Relaxed point defects in InS (R3m)

Each is one defect in a periodic cell, named by the atoms that it adds and removes. Nearby atoms may have rearranged, and its site needn't be the most stable one. Unless it was free, the lattice is the bulk crystal's, which may come from another functional.

One In vacancy (In23S24, charge -1), relaxed in r2SCAN+rVV10:
47
Lattice="-7.7388 2.234 -8.118 -1.9347 -7.819 -8.118 -9.6735 1.117 8.118" pbc="T T T"
In -9.677 -5.586 -14.874
S -11.354 -4.602 -12.886
S -8.006 -4.623 -12.903
S -9.666 -3.357 -9.368
S -5.835 -3.372 -9.391
S -13.539 -3.345 -9.339
S -7.737 0.281 -8.75
S -3.617 -6.836 -8.732
In -7.742 -4.467 -8.165
In -9.71 -1.138 -8.15
In -15.452 -4.509 -8.147
In -11.596 -4.446 -8.14
In -15.457 -4.515 -5.385
In -7.724 -4.465 -5.356
In -3.859 -4.411 -5.363
In -9.711 -1.143 -5.384
In -5.748 -1.137 -5.385
In -11.636 2.211 -5.374
In -11.608 -4.465 -5.331
In -13.545 -1.128 -5.322
S -7.734 0.28 -4.788
S -9.655 -3.363 -4.151
S -15.492 -0.012 -4.151
S -11.612 -0.008 -4.152
S -7.727 -6.682 -4.145
S -13.561 -3.37 -4.145
S -5.819 -3.351 -4.141
S -1.922 -3.337 -4.123
S -3.853 -0.006 -4.126
S -13.527 1.104 -1.261
S -5.801 1.132 -1.251
S -11.614 -2.21 -1.245
S -7.731 -2.226 -1.218
S -3.892 -2.242 -1.231
S -9.658 1.128 -1.184
S -9.937 -5.73 -0.615
In -5.802 -3.351 -0.019
In -13.547 -3.293 -0.019
In -9.692 -3.303 -0.022
In -15.435 -0.027 -0.04
In -11.614 0.003 -0.028
In -7.709 0.006 -0.024
In -3.905 -0.019 -0.023
In -9.695 -3.316 2.738
In -11.609 -0.002 2.784
In -7.719 -0.004 2.786
S -9.659 1.115 3.954

One In vacancy (In23S24, charge -3), relaxed in r2SCAN+rVV10:
47
Lattice="-7.7388 2.234 -8.118 -1.9347 -7.819 -8.118 -9.6735 1.117 8.118" pbc="T T T"
In -9.662 -5.598 -14.093
S -11.579 -4.487 -12.296
S -7.762 -4.492 -12.281
S -3.858 -6.691 -9.307
S -9.687 -3.356 -9.252
S -7.731 0.024 -9.294
S -13.541 -3.348 -9.233
S -5.785 -3.332 -9.245
In -3.868 -4.574 -8.125
In -11.608 -4.456 -8.09
In -7.72 -4.451 -8.126
In -15.583 -4.414 -8.095
In -13.53 -1.101 -8.106
In -5.901 -1.053 -8.12
In -9.569 -1.042 -8.142
In -11.548 2.265 -5.35
In -11.604 -4.469 -5.304
In -7.73 -4.467 -5.323
In -3.87 -4.523 -5.33
In -15.508 -4.444 -5.298
In -17.407 -1.172 -5.299
In -13.519 -1.106 -5.322
In -9.615 -1.09 -5.344
In -5.843 -1.102 -5.325
S -7.728 -6.708 -4.159
S -9.669 -3.348 -4.155
S -11.589 0.01 -4.168
S -7.734 0.013 -4.166
S -5.8 -3.359 -4.15
S -1.94 -3.363 -4.143
S -13.524 -3.335 -4.142
S -15.456 0.001 -4.144
S -3.879 -0.003 -4.136
S -9.689 -5.588 -1.139
S -11.603 -2.226 -1.106
S -7.748 -2.225 -1.12
S -3.864 -2.226 -1.138
S -13.539 1.127 -1.101
S -9.695 1.113 -1.116
S -5.826 1.118 -1.13
In -9.686 -3.462 0.022
In -7.737 -0.002 0.028
In -3.756 0.061 -0.029
In -11.632 -0.01 0.061
In -11.618 -0.008 2.841
In -7.737 -0.001 2.814
S -9.67 1.117 3.992

One In vacancy (In23S24, charge -2, atomic moments summing to 0.7 μB), loosely relaxed in r2SCAN+rVV10:
47
Lattice="-7.7388 2.234 -8.118 -1.9347 -7.819 -8.118 -9.6735 1.117 8.118" pbc="T T T"
In -9.684 -5.593 -14.878
S -11.441 -4.554 -12.671
S -7.934 -4.586 -12.727
S -9.67 -3.362 -9.353
S -5.83 -3.367 -9.388
S -13.529 -3.342 -9.333
S -3.697 -6.78 -8.934
S -7.732 0.189 -8.942
In -7.734 -4.464 -8.172
In -15.475 -4.47 -8.144
In -11.598 -4.452 -8.149
In -9.667 -1.127 -8.147
In -15.477 -4.484 -5.367
In -7.722 -4.466 -5.358
In -3.879 -4.458 -5.353
In -17.419 -1.119 -5.367
In -9.664 -1.132 -5.367
In -5.791 -1.135 -5.371
In -11.604 2.245 -5.368
In -11.608 -4.471 -5.343
In -13.536 -1.125 -5.333
S -7.727 0.18 -4.575
S -7.744 -6.688 -4.161
S -13.54 -3.363 -4.155
S -9.664 -3.378 -4.165
S -1.928 -3.343 -4.156
S -15.476 -0.002 -4.164
S -11.606 -0.003 -4.181
S -3.86 -0.007 -4.152
S -5.822 -3.357 -4.144
S -11.614 -2.215 -1.216
S -7.724 -2.22 -1.212
S -3.876 -2.232 -1.204
S -13.533 1.112 -1.221
S -9.673 1.122 -1.186
S -5.814 1.131 -1.244
S -9.856 -5.679 -0.797
In -13.563 -3.328 -0.022
In -9.678 -3.335 -0.023
In -5.793 -3.346 -0.023
In -15.474 -0.024 -0.039
In -11.622 -0.002 -0.02
In -7.717 0.008 -0.034
In -3.873 0.018 -0.031
In -11.619 -0.007 2.778
In -7.725 -0.004 2.772
S -9.667 1.109 3.939

One S vacancy (In24S23, charge -2), relaxed in r2SCAN+rVV10:
47
Lattice="-7.7388 2.234 -8.118 -1.9347 -7.819 -8.118 -9.6735 1.117 8.118" pbc="T T T"
In -9.597 -5.208 -13.312
S -11.799 -4.4 -12.248
S -3.913 -6.672 -9.356
S -7.756 -0.038 -9.398
S -9.671 -3.381 -9.306
S -5.829 -3.383 -9.311
S -13.563 -3.336 -9.304
In -9.656 -1.108 -8.174
In -11.641 -4.468 -8.148
In -7.744 -4.485 -8.097
In -3.875 -4.487 -8.111
In -13.56 -1.125 -8.096
In -15.472 -4.533 -8.027
In -7.84 2.163 -8.03
In -11.523 -4.458 -5.363
In -9.595 -1.026 -5.376
In -5.8 -0.972 -5.395
In -7.686 -4.445 -5.309
In -3.839 -4.429 -5.31
In -13.522 -1.111 -5.301
In -15.521 -4.108 -5.194
In -17.363 -1.835 -5.162
S -7.786 -6.702 -4.187
S -1.839 -3.426 -4.205
S -9.602 -3.288 -4.195
S -5.777 -3.222 -4.206
S -15.514 -0.093 -4.181
S -11.558 0.042 -4.204
S -7.71 0.166 -4.22
S -3.886 0.155 -4.22
S -13.34 -3.32 -4.124
S -3.891 -2.241 -1.197
S -13.528 1.07 -1.235
S -5.865 1.117 -1.186
S -9.71 -5.682 -1.137
S -11.564 -2.277 -1.091
S -7.806 -2.282 -1.103
S -9.704 1.089 -1.147
In -15.495 0.014 -0.083
In -3.875 0.015 -0.063
In -11.65 -0.028 0.038
In -7.772 -0.039 0.029
In -9.692 -3.509 0.18
In -3.908 0.026 2.723
In -7.78 -0.09 2.822
In -11.626 -0.014 2.834
S -9.673 1.133 3.942

One S vacancy (In24S23, charge -4), relaxed in r2SCAN+rVV10:
47
Lattice="-7.7388 2.234 -8.118 -1.9347 -7.819 -8.118 -9.6735 1.117 8.118" pbc="T T T"
In -9.433 -5.433 -13.222
S -11.74 -4.463 -12.35
S -7.455 -6.212 -10.178
S -3.911 -6.627 -9.453
S -9.782 -3.31 -9.369
S -7.733 0.02 -9.424
S -5.723 -3.202 -9.334
S -13.718 -3.412 -9.078
In -7.734 -4.46 -8.403
In -9.686 -1.023 -8.259
In -11.664 -4.492 -8.131
In -7.999 2.191 -7.956
In -15.661 -4.372 -7.501
In -7.736 -4.561 -5.587
In -9.639 -1.107 -5.482
In -3.78 -4.518 -5.416
In -5.818 -1.111 -5.377
In -11.634 -4.536 -5.342
In -13.544 -1.097 -5.312
In -17.152 -1.475 -5.037
S -7.824 -6.764 -4.465
In -15.966 -4.062 -4.455
S -9.6 -3.392 -4.357
S -5.816 -3.433 -4.366
S -3.853 -0.09 -4.255
S -11.535 0.09 -4.346
S -1.854 -3.462 -4.191
S -7.781 -0.104 -4.198
S -13.396 -3.291 -4.119
S -15.306 0.087 -4.001
S -3.961 -2.224 -1.266
S -7.778 -2.327 -1.229
S -11.523 -2.176 -1.155
S -9.601 1.12 -1.195
S -9.778 -5.577 -0.883
S -13.481 1.311 -0.937
In -4.138 0.176 -0.359
In -7.367 0.056 -0.241
In -13.49 -3.339 -0.101
In -5.858 -3.337 0.009
In -11.507 0.037 0.037
In -15.481 0.125 -0.033
In -9.635 -3.27 0.246
In -3.856 0.056 2.479
In -7.962 -0.183 2.564
In -11.532 -0.062 2.812
S -9.671 1.116 4.032

One interstitial In atom (In25S24, charge +1), relaxed in r2SCAN+rVV10:
49
Lattice="-7.7388 2.234 -8.118 -1.9347 -7.819 -8.118 -9.6735 1.117 8.118" pbc="T T T"
In -9.618 -5.567 -15.997
In -9.645 -5.599 -13.24
S -11.601 -4.454 -12.153
S -7.678 -4.438 -12.211
S -13.585 -3.36 -9.302
S -5.811 -3.377 -9.324
S -9.631 -3.296 -9.267
S -3.874 -6.765 -9.093
S -7.693 -0.054 -8.964
In -15.52 -4.512 -8.182
In -11.6 -4.447 -8.191
In -7.718 -4.479 -8.096
In -3.895 -4.432 -8.101
In -5.679 -1.25 -8.012
In -13.653 -1.205 -7.999
In -9.676 -1.215 -7.861
In -15.502 -4.439 -5.395
In -11.601 -4.411 -5.407
In -17.366 -1.172 -5.422
In -7.739 -4.5 -5.288
In -3.936 -4.526 -5.333
In -5.805 -1.238 -5.254
In -13.595 -1.144 -5.213
In -9.667 -1.164 -5.103
In -11.615 2.218 -5.14
S -1.935 -3.291 -4.42
S -3.788 -0.027 -4.336
S -13.554 -3.426 -4.155
S -7.809 -6.727 -4.102
S -9.691 -3.451 -4.076
S -15.552 0.004 -4.123
S -5.806 -3.434 -4.045
S -7.674 -0.055 -4.039
S -11.648 -0.043 -4.023
In -1.834 -1.215 -2.561
S -11.633 -2.344 -1.282
S -13.652 1.104 -1.29
S -9.558 1.163 -1.297
S -9.764 -5.665 -1.193
S -7.719 -2.293 -1.225
S -5.719 1.095 -1.151
S -3.897 -2.303 -0.908
In -11.59 -0.002 -0.428
In -9.673 -3.401 -0.091
In -7.697 -0.046 -0.08
In -3.916 -0.012 0.212
In -11.646 0.002 2.315
In -7.686 -0.069 2.704
S -9.732 1.067 3.663

One interstitial In atom (In25S24, charge +3), relaxed in r2SCAN+rVV10:
49
Lattice="-7.7388 2.234 -8.118 -1.9347 -7.819 -8.118 -9.6735 1.117 8.118" pbc="T T T"
In -9.608 -5.544 -15.922
In -9.646 -5.585 -13.165
S -11.581 -4.391 -12.091
S -7.665 -4.441 -12.14
S -5.821 -3.361 -9.29
S -13.55 -3.342 -9.277
S -9.659 -3.266 -9.215
S -3.885 -6.835 -9.085
S -7.871 0.068 -9.089
In -15.493 -4.464 -8.124
In -11.599 -4.453 -8.118
In -7.748 -4.465 -8.065
In -13.609 -1.156 -8.062
In -9.68 -1.202 -7.795
In -7.769 -4.491 -5.271
In -3.924 -4.505 -5.307
In -15.457 -4.395 -5.323
In -11.619 -4.414 -5.313
In -5.864 -1.173 -5.306
In -17.35 -1.148 -5.307
In -13.504 -1.104 -5.237
In -9.644 -1.151 -5.03
In -11.617 2.271 -5.021
S -3.718 -0.096 -4.354
S -1.938 -3.187 -4.325
S -13.538 -3.358 -4.097
S -5.805 -3.365 -4.116
S -15.475 -0.008 -4.1
S -7.826 -6.677 -4.015
S -9.693 -3.444 -4.021
S -11.617 -0.011 -3.965
S -7.652 -0.037 -3.972
In -1.966 -1.108 -2.613
S -11.608 -2.377 -1.315
S -13.662 1.188 -1.304
S -9.543 1.195 -1.287
S -9.756 -5.63 -1.103
S -7.743 -2.243 -1.139
S -5.736 1.096 -1.083
S -3.766 -2.159 -0.954
In -11.595 -0.001 -0.562
In -9.69 -3.369 0.006
In -13.534 -3.282 -0.002
In -15.422 -0.029 -0.014
In -7.729 0.003 0.016
In -3.946 0.056 0.334
In -11.596 -0.026 2.201
In -7.693 -0.047 2.817
S -9.854 1.012 3.799

One interstitial In atom (In25S24, charge -1), loosely relaxed in r2SCAN+rVV10:
49
Lattice="-7.7388 2.234 -8.118 -1.9347 -7.819 -8.118 -9.6735 1.117 8.118" pbc="T T T"
In -9.773 -5.622 -13.378
S -7.801 -4.515 -12.264
S -11.632 -4.62 -11.996
S -6.495 -3.008 -9.791
S -3.901 -7.224 -9.597
S -13.59 -3.328 -9.244
S -9.808 -3.275 -9.193
S -7.629 0.108 -9.173
In -7.763 -4.369 -8.16
In -15.548 -4.417 -8.127
In -13.521 -1.128 -8.059
In -9.58 -1.024 -8.099
In -2.005 -7.727 -8.045
In -11.668 -4.407 -8.03
In -15.59 -4.521 -5.363
In -7.649 -4.417 -5.355
In -5.921 -1.127 -5.372
In -11.557 -4.497 -5.26
In -13.526 -1.054 -5.292
In -9.64 -1.094 -5.304
In -11.565 2.258 -5.261
In -17.41 -1.059 -5.111
In -3.666 -4.602 -4.976
S -7.707 -6.64 -4.154
S -3.931 -0.021 -4.199
S -13.604 -3.372 -4.15
S -9.632 -3.345 -4.147
S -5.787 -3.334 -4.106
S -11.596 -0.007 -4.108
S -15.393 0.095 -4.105
S -7.793 0.017 -4.018
S -1.794 -3.245 -3.81
In -14.027 -3.556 -1.517
S -13.463 1.205 -1.16
S -9.547 1.243 -1.169
S -9.737 -5.446 -1.053
S -3.889 -2.264 -1.088
S -7.684 -2.208 -1.069
S -5.732 1.148 -1.124
S -11.357 -2.058 -1.037
In -15.339 -0.143 -0.032
In -7.688 0.059 0.021
In -3.826 -0.007 0.052
In -11.474 0.198 0.066
In -9.6 -3.263 0.219
In -13.384 -2.218 0.752
In -7.708 0.072 2.798
In -11.618 -0.049 2.866
S -9.623 1.134 4.031

One interstitial In atom (In25S24, charge -3), relaxed in r2SCAN+rVV10:
49
Lattice="-7.7388 2.234 -8.118 -1.9347 -7.819 -8.118 -9.6735 1.117 8.118" pbc="T T T"
In -9.677 -5.527 -16.123
In -9.718 -5.663 -13.365
S -11.624 -4.608 -12.16
S -7.772 -4.505 -12.245
S -9.941 -3.168 -9.525
S -13.649 -3.238 -9.356
S -3.847 -6.739 -9.266
S -7.723 -6.566 -9.236
S -7.673 0.059 -9.205
In -7.668 -3.985 -8.559
In -11.673 -4.365 -8.156
In -3.985 -4.441 -8.158
In -9.702 -1.058 -8.178
In -15.472 -4.386 -8.104
In -6.106 -4.737 -6.257
In -8.818 -5.137 -5.866
In -11.69 -4.392 -5.376
In -9.663 -1.178 -5.391
In -5.659 -1.206 -5.398
In -3.147 -4.598 -5.285
In -15.481 -4.417 -5.323
In -17.442 -1.115 -5.288
In -13.504 -1.09 -5.335
S -5.303 -3.366 -4.261
S -9.74 -3.315 -4.153
S -7.665 -0.149 -4.234
S -11.558 -0.001 -4.193
S -13.578 -3.307 -4.124
S -15.449 -0.131 -4.094
S -3.868 0.084 -4.144
S -7.95 -6.937 -3.968
S -1.579 -3.117 -3.805
S -15.172 -1.969 -1.658
S -3.898 -2.157 -1.221
S -7.714 -2.14 -1.179
S -9.706 -5.515 -1.082
S -11.57 -2.201 -1.085
S -13.434 1.202 -1.108
S -9.698 1.154 -1.087
In -15.385 -0.053 -0.07
In -5.804 -3.27 -0.022
In -9.61 -3.251 0.059
In -11.594 -0.002 0.118
In -7.7 0.15 0.085
In -3.894 0.062 0.07
In -7.852 -0.185 2.84
In -11.593 0.008 2.904
In -4 0.109 2.868
S -9.679 1.216 3.956

One interstitial In atom (In25S24, charge +2, atomic moments summing to 0.7 μB), relaxed in r2SCAN+rVV10:
49
Lattice="-7.7388 2.234 -8.118 -1.9347 -7.819 -8.118 -9.6735 1.117 8.118" pbc="T T T"
In -9.615 -5.54 -15.951
In -9.645 -5.581 -13.193
S -7.67 -4.437 -12.156
S -11.585 -4.404 -12.104
S -5.815 -3.357 -9.291
S -13.562 -3.328 -9.27
S -9.642 -3.266 -9.224
S -3.887 -6.782 -9.063
S -7.801 0.033 -9.045
In -15.503 -4.467 -8.138
In -7.733 -4.461 -8.066
In -11.597 -4.435 -8.136
In -13.625 -1.159 -8.008
In -9.676 -1.189 -7.818
In -7.755 -4.482 -5.265
In -3.922 -4.495 -5.298
In -15.472 -4.397 -5.347
In -11.609 -4.406 -5.342
In -5.844 -1.193 -5.29
In -17.357 -1.149 -5.329
In -13.55 -1.117 -5.202
In -9.651 -1.143 -5.056
In -11.613 2.257 -5.049
S -3.754 -0.055 -4.365
S -1.933 -3.214 -4.345
S -13.542 -3.386 -4.102
S -5.805 -3.379 -4.073
S -15.51 0.009 -4.081
S -7.814 -6.685 -4.033
S -9.693 -3.432 -4.036
S -11.63 -0.02 -3.972
S -7.658 -0.032 -3.992
In -1.943 -1.12 -2.589
S -11.619 -2.356 -1.287
S -13.657 1.166 -1.283
S -9.539 1.194 -1.277
S -7.735 -2.253 -1.153
S -9.758 -5.626 -1.127
S -5.728 1.105 -1.098
S -3.836 -2.212 -0.909
In -11.588 0.009 -0.506
In -9.684 -3.368 -0.009
In -13.551 -3.281 0.029
In -15.414 -0.052 0.036
In -7.71 -0.008 -0.002
In -3.938 0.038 0.303
In -11.609 -0.006 2.248
In -7.69 -0.044 2.793
S -9.797 1.049 3.75

One interstitial In atom (In25S24, charge -2, atomic moments summing to 0.6 μB), loosely relaxed in r2SCAN+rVV10:
49
Lattice="-7.7388 2.234 -8.118 -1.9347 -7.819 -8.118 -9.6735 1.117 8.118" pbc="T T T"
In -9.645 -5.563 -16.161
In -9.664 -5.658 -13.393
S -11.575 -4.583 -12.212
S -7.767 -4.461 -12.228
S -9.946 -3.181 -9.473
S -3.817 -6.719 -9.264
S -13.611 -3.271 -9.327
S -7.678 0.024 -9.227
In -7.722 -4.122 -8.592
In -9.714 -1.044 -8.162
In -3.869 -4.483 -8.059
In -15.461 -4.385 -8.089
In -11.664 -4.421 -8.079
In -6.164 -4.844 -6.201
In -9.035 -5.004 -6.12
In -9.658 -1.158 -5.372
In -15.496 -4.416 -5.301
In -11.844 -4.357 -5.281
In -5.675 -1.207 -5.335
In -17.352 -1.073 -5.266
In -13.51 -1.076 -5.328
In -11.619 2.221 -5.309
In -3.227 -4.534 -5.234
S -7.775 -6.675 -4.217
S -5.392 -3.408 -4.231
S -9.754 -3.344 -4.221
S -7.672 -0.122 -4.198
S -15.397 -0.02 -4.064
S -11.562 -0.021 -4.138
S -3.843 0.068 -4.133
S -13.677 -3.24 -4.019
S -1.596 -3.142 -3.857
S -15.23 -2.052 -1.446
S -7.724 -2.19 -1.197
S -3.901 -2.165 -1.227
S -5.802 1.183 -1.175
S -9.683 -5.526 -1.105
S -11.547 -2.209 -1.118
S -9.698 1.149 -1.11
S -13.473 1.205 -1.123
In -5.799 -3.29 -0.024
In -15.395 -0.007 -0.004
In -7.72 0.08 0.047
In -3.875 0.071 0.027
In -9.617 -3.279 0.06
In -11.599 -0.002 0.071
In -7.765 -0.078 2.827
In -11.565 0.031 2.868
S -9.66 1.209 3.974

One interstitial S atom (In24S25, charge +2), loosely relaxed in r2SCAN+rVV10:
49
Lattice="-7.7388 2.234 -8.118 -1.9347 -7.819 -8.118 -9.6735 1.117 8.118" pbc="T T T"
In -9.655 -5.546 -13.543
S -11.617 -4.342 -12.49
S -7.809 -4.475 -12.264
S -6.06 -3.554 -9.755
S -3.839 -6.907 -9.304
S -13.495 -3.381 -9.192
S -9.615 -3.396 -9.243
S -7.701 -0.054 -9.228
In -19.215 -4.477 -8.156
In -15.463 -4.463 -8.091
In -11.547 -4.524 -8.099
In -9.661 -1.18 -8.072
In -13.514 -1.126 -8.093
In -7.689 -4.524 -8.036
S -4.769 -2.323 -6.657
In -15.568 -4.486 -5.304
In -11.468 -4.544 -5.327
In -17.413 -1.124 -5.292
In -9.697 -1.133 -5.306
In -13.49 -1.008 -5.318
In -11.662 2.241 -5.338
In -7.711 -4.456 -5.226
In -4.02 -4.17 -4.881
In -5.736 -1.183 -4.64
S -13.49 -3.357 -4.244
S -7.784 0.073 -4.167
S -7.729 -6.706 -4.097
S -9.662 -3.332 -4.092
S -1.882 -3.266 -4.101
S -15.465 -0.002 -4.113
S -11.572 0.045 -4.099
S -3.764 0.13 -3.923
S -6.012 -3.442 -3.619
In -13.482 -3.406 -1.631
S -13.358 1.208 -1.292
S -9.603 -5.561 -1.21
S -3.838 -2.274 -1.151
S -11.468 -2.12 -1.172
S -9.656 1.1 -1.166
S -7.731 -2.227 -1.079
S -5.838 1.086 -1.141
In -15.294 -0.185 -0.77
In -3.927 -0.04 0.019
In -9.65 -3.387 0.052
In -7.768 0.01 0.067
In -11.605 0.064 0.126
In -7.739 0.03 2.85
In -11.568 0.116 2.891
S -9.611 1.144 4.108

One interstitial S atom (In24S25, charge +4), relaxed in r2SCAN+rVV10:
49
Lattice="-7.7388 2.234 -8.118 -1.9347 -7.819 -8.118 -9.6735 1.117 8.118" pbc="T T T"
In -9.66 -5.502 -13.44
S -11.653 -4.357 -12.386
S -7.775 -4.442 -12.194
S -5.973 -3.51 -9.557
S -3.757 -7.015 -9.323
S -13.528 -3.379 -9.267
S -9.592 -3.39 -9.301
S -7.526 -0.098 -9.035
In -11.565 -4.446 -8.167
In -15.429 -4.492 -8.104
In -9.609 -1.188 -8.137
In -19.161 -4.479 -8.044
In -7.735 -4.531 -8.023
S -4.215 -1.982 -6.349
In -11.521 -4.497 -5.414
In -9.617 -1.228 -5.389
In -13.636 -1.043 -5.4
In -15.615 -4.482 -5.311
In -17.384 -1.138 -5.308
In -7.794 -4.463 -5.221
In -3.997 -4.186 -4.761
In -5.771 -1.13 -4.491
S -13.515 -3.351 -4.257
S -11.588 -0.014 -4.252
S -7.794 -6.716 -4.113
S -9.75 -3.355 -4.064
S -15.483 -0.023 -4.082
S -7.853 0.067 -4.14
S -1.832 -3.388 -3.92
S -6.061 -3.441 -3.66
S -3.933 0.315 -3.647
In -13.477 -3.526 -1.704
In -11.475 0.017 -1.695
S -13.567 1.289 -1.49
S -9.414 1.233 -1.348
S -9.6 -5.579 -1.196
S -3.815 -2.273 -1.158
S -7.766 -2.222 -1.179
S -5.825 1.075 -1.087
S -11.754 -2.165 -0.575
In -15.129 -0.248 -0.401
In -5.799 -3.354 -0.07
In -9.594 -3.408 0.031
In -3.875 -0.038 0.007
In -7.759 -0.05 0.063
In -7.764 -0.053 2.823
In -3.94 0.107 2.758
In -11.85 0.04 3.476
S -9.706 1.13 3.929

One interstitial S atom (In24S25, charge -2), relaxed in r2SCAN+rVV10:
49
Lattice="-7.7388 2.234 -8.118 -1.9347 -7.819 -8.118 -9.6735 1.117 8.118" pbc="T T T"
In -9.732 -5.628 -13.431
S -7.774 -4.481 -12.315
S -11.613 -4.547 -12.15
S -3.862 -6.78 -9.422
S -5.856 -3.366 -9.362
S -7.809 0.038 -9.424
S -13.541 -3.353 -9.252
S -9.697 -3.342 -9.252
In -3.881 -4.517 -8.153
In -15.483 -4.499 -8.097
In -11.611 -4.517 -8.104
In -7.717 -4.447 -8.124
In -13.546 -1.119 -8.107
In -9.632 -1.087 -8.131
In -15.493 -4.497 -5.319
In -11.6 -4.515 -5.312
In -7.707 -4.459 -5.345
In -3.867 -4.535 -5.322
In -17.455 -1.101 -5.318
In -13.543 -1.125 -5.333
In -9.629 -1.098 -5.331
In -5.844 -1.1 -5.323
In -11.558 2.253 -5.335
S -7.72 -6.708 -4.195
S -13.539 -3.356 -4.172
S -9.663 -3.346 -4.191
S -15.473 -0.004 -4.176
S -11.61 -0.006 -4.188
S -5.843 -3.384 -4.109
S -1.907 -3.379 -4.083
S -3.89 0.046 -4.094
S -7.795 0.014 -4.036
S -9.597 1.156 -1.28
S -11.57 -2.254 -1.245
S -13.533 1.179 -1.236
S -9.686 -5.586 -1.112
S -7.748 -2.233 -1.131
S -3.884 -2.239 -1.148
S -5.803 1.108 -1.134
In -9.722 -3.331 0.021
In -15.513 0.041 -0.029
In -11.558 0.025 -0.01
In -7.773 0.02 0.013
In -3.819 0.024 -0.015
In -0.047 -0.035 -0.01
S -13.519 -1.118 1.387
In -11.559 0.035 2.83
In -7.765 0.02 2.803
S -9.575 1.163 4.107

One interstitial S atom (In24S25, charge -4), relaxed in r2SCAN+rVV10:
49
Lattice="-7.7388 2.234 -8.118 -1.9347 -7.819 -8.118 -9.6735 1.117 8.118" pbc="T T T"
In -9.812 -5.566 -13.389
S -7.785 -4.486 -12.311
S -11.708 -4.734 -12.027
S -6.27 -3.101 -9.632
S -3.824 -6.505 -9.39
S -9.895 -3.238 -9.407
S -13.609 -3.305 -9.241
S -7.776 0.158 -9.161
In -7.867 -4.331 -8.153
In -5.835 -1.159 -8.152
In -15.508 -4.46 -8.082
In -11.643 -4.413 -8.101
In -9.713 -1.07 -8.133
In -2.086 -7.625 -8.031
S -5.629 -5.438 -6.784
In -3.451 -4.721 -5.358
In -5.778 -1.231 -5.375
In -11.608 2.143 -5.366
In -15.502 -4.465 -5.317
In -11.554 -4.412 -5.315
In -7.623 -4.448 -5.344
In -9.71 -1.159 -5.317
In -13.499 -1.086 -5.336
S -13.56 -3.339 -4.174
S -7.731 -0.061 -4.222
S -15.449 0.019 -4.222
S -3.883 0.002 -4.196
S -7.745 -6.713 -4.135
S -9.646 -3.358 -4.094
S -5.662 -3.354 -4.143
S -11.617 -0.116 -4.043
S -1.719 -3.138 -3.813
S -11.204 -2.109 -1.434
S -3.851 -2.166 -1.249
S -5.901 1.182 -1.23
S -9.701 -5.545 -1.052
S -7.657 -2.196 -1.099
S -13.533 1.137 -1.126
S -9.743 1.139 -1.029
In -13.636 -2.8 -0.142
In -3.839 0.173 -0.071
In -5.705 -3.268 0.004
In -7.729 0.059 0.016
In -9.662 -3.275 0.075
In -11.693 -0.177 0.053
In -11.574 -0.047 2.841
In -7.702 0.043 2.783
In -9.82 -3.298 2.853
S -9.634 1.185 3.945

One interstitial S atom (In24S25, charge +1, atomic moments summing to 0.6 μB), relaxed in r2SCAN+rVV10:
49
Lattice="-7.7388 2.234 -8.118 -1.9347 -7.819 -8.118 -9.6735 1.117 8.118" pbc="T T T"
In -9.713 -5.61 -13.41
S -7.784 -4.489 -12.291
S -11.588 -4.472 -12.232
S -6.057 -3.489 -9.777
S -3.836 -6.881 -9.263
S -7.792 0.06 -9.331
S -13.498 -3.364 -9.201
S -9.593 -3.371 -9.23
In -15.453 -4.477 -8.102
In -11.539 -4.495 -8.106
In -13.512 -1.119 -8.097
In -9.632 -1.148 -8.071
In -19.258 -4.467 -8.04
In -7.636 -4.47 -8.023
S -4.983 -2.039 -6.775
In -3.982 -4.41 -5.374
In -15.546 -4.522 -5.308
In -11.469 -4.542 -5.33
In -9.65 -1.16 -5.291
In -17.457 -1.107 -5.277
In -13.508 -1.048 -5.32
In -7.635 -4.444 -5.219
In -11.584 2.227 -5.228
In -5.712 -1.217 -4.588
S -13.486 -3.377 -4.214
S -1.989 -3.336 -4.168
S -7.735 -6.708 -4.112
S -9.632 -3.368 -4.097
S -15.475 0.002 -4.13
S -11.578 -0.034 -4.102
S -7.774 0.006 -4.056
S -3.743 0.121 -3.892
S -5.812 -3.54 -3.746
In -13.506 -3.371 -1.55
S -13.334 1.256 -1.384
S -11.466 -2.098 -1.186
S -9.646 -5.566 -1.136
S -7.721 -2.239 -1.104
S -3.833 -2.229 -1.096
S -9.667 1.104 -1.128
S -5.795 1.105 -1.097
In -15.367 -0.035 -0.851
In -7.751 0.005 0.045
In -9.654 -3.357 0.069
In -3.897 -0.003 0.116
In -11.673 0.08 0.123
In -7.727 0.026 2.823
In -11.609 0.054 2.891
S -9.624 1.12 4.056

One interstitial S atom (In24S25, charge +3, atomic moments summing to 0.6 μB), loosely relaxed in r2SCAN+rVV10:
49
Lattice="-7.7388 2.234 -8.118 -1.9347 -7.819 -8.118 -9.6735 1.117 8.118" pbc="T T T"
In -9.658 -5.527 -13.461
S -11.632 -4.343 -12.407
S -7.804 -4.47 -12.184
S -6.03 -3.537 -9.668
S -3.782 -6.971 -9.303
S -9.619 -3.397 -9.252
S -13.518 -3.408 -9.191
S -7.617 -0.072 -9.134
In -19.183 -4.482 -8.07
In -11.563 -4.472 -8.056
In -9.634 -1.179 -8.12
In -15.445 -4.491 -8.029
In -7.708 -4.53 -8.031
S -4.548 -2.121 -6.482
In -9.599 -1.213 -5.362
In -13.608 -1.043 -5.367
In -11.465 -4.58 -5.3
In -17.412 -1.143 -5.259
In -15.602 -4.516 -5.24
In -7.723 -4.437 -5.215
In -3.982 -4.159 -4.768
In -5.735 -1.137 -4.485
S -13.479 -3.352 -4.24
S -11.57 -0.017 -4.187
S -7.739 -6.698 -4.11
S -1.844 -3.219 -4.104
S -15.472 -0.022 -4.077
S -7.826 0.068 -4.119
S -9.686 -3.338 -4.046
S -3.769 0.173 -3.795
S -6.029 -3.449 -3.595
In -13.49 -3.484 -1.684
In -11.487 0.05 -1.597
S -13.591 1.306 -1.455
S -9.403 1.248 -1.316
S -9.596 -5.567 -1.168
S -3.834 -2.282 -1.151
S -7.765 -2.216 -1.119
S -5.833 1.058 -1.078
S -11.773 -2.153 -0.51
In -15.253 -0.249 -0.518
In -5.794 -3.362 -0.035
In -3.88 -0.047 0.006
In -9.594 -3.409 0.087
In -7.765 -0.039 0.132
In -11.721 0.13 2.747
In -3.914 0.085 2.765
In -7.778 0.002 2.905
S -9.68 1.106 4.074
